Relaxed structures: Fm-3m LiI(100) on Fm-3m RbH(100)

1 cell of LiI(100) on 1 of RbH(100), with [01-1] along [011]; the film is strained by −0.2% and −0.2% in the plane and +0.3% along its normal. The learned potential PET-MAD placed the film on the substrate, for up to three pairs of terminations. DFT then relaxed up to 6 Å on each side of the interface, with the rest of the substrate held and the rest of the film rigid, and the same atoms of each slab alone.

The interface (7 H, 7 I, 7 Li and 7 Rb atoms), relaxed in r2SCAN+rVV10:
28
Lattice="4.2148 0 0 0 4.2148 0 0 0 53.76" pbc="T T F"
Rb 4.214 4.213 7.03
H 2.102 2.103 7.104
H 4.213 0.002 9.995
Rb 2.117 2.116 10.01
Rb 0 0 12.99
H 2.107 2.107 12.99
H 0 0 15.971
Rb 2.107 2.107 15.971
Rb 0 0 18.951
H 2.107 2.107 18.951
Rb 2.11 2.071 21.956
H 0.003 4.18 21.971
Rb 0.011 4.16 24.998
H 2.118 2.051 25.075
Li 2.117 2.026 28.623
I 0.009 4.127 28.617
I 2.116 2.016 31.622
Li 0.01 4.128 31.62
Li 2.117 2.012 34.624
I 0.009 4.12 34.624
I 2.117 2.012 37.619
Li 0.009 4.12 37.619
Li 2.117 2.012 40.614
I 0.009 4.12 40.614
I 2.12 2.01 43.535
Li 0.023 4.127 43.668
Li 2.121 2.013 46.33
I 0.014 4.115 46.598

The strained slab of Fm-3m LiI(100) alone (7 I and 7 Li atoms), relaxed in r2SCAN+rVV10:
14
Lattice="4.2148 0 0 0 4.2148 0 0 0 32" pbc="T T F"
I 0.011 4.107 7.013
Li 2.123 2.005 7.288
Li 0.006 4.111 9.932
I 2.116 2.003 10.085
Li 2.114 2.005 13.014
I 0.006 4.112 13.014
I 2.114 2.005 16.009
Li 0.006 4.112 16.009
Li 2.114 2.005 19.004
I 0.006 4.112 19.004
I 2.117 2.003 21.924
Li 0.02 4.119 22.058
Li 2.118 2.006 24.72
I 0.011 4.108 24.988
